Relaxed crystal structures

Ti2SnO5 (Pmmn), relaxed in HSE06:
{"group": "Pmmn", "origin": 2, "cell": {"a": 3.709, "b": 11.579, "c": 5.039}, "sites": [["Sn", "2a", 0.25, 0.25, 0.1341], ["Ti", "4e", 0.25, 0.596, 0.3977], ["O", "2b", 0.25, 0.75, 0.5448], ["O", "4e", 0.25, 0.0746, 0.4802], ["O", "4e", 0.25, 0.6186, 0.0677]]}

Zr2SnO5 (Cmmm), relaxed in HSE06:
{"group": "Cmmm", "cell": {"a": 4.007, "b": 13.644, "c": 4.096}, "sites": [["Zr", "4i", 0, 0.1529, 0], ["Sn", "2c", 0.5, 0, 0.5], ["O", "2a", 0, 0, 0], ["O", "4i", 0, 0.3143, 0], ["O", "4j", 0, 0.1278, 0.5]]}

Ti2GeO5 (Pmmn), relaxed in HSE06:
{"group": "Pmmn", "origin": 2, "cell": {"a": 3.67, "b": 11.466, "c": 4.715}, "sites": [["Ge", "2a", 0.25, 0.25, 0.207], ["Ti", "4e", 0.25, 0.5925, 0.3679], ["O", "2b", 0.25, 0.75, 0.5203], ["O", "4e", 0.25, 0.0785, 0.4868], ["O", "4e", 0.25, 0.6133, 0.0185]]}
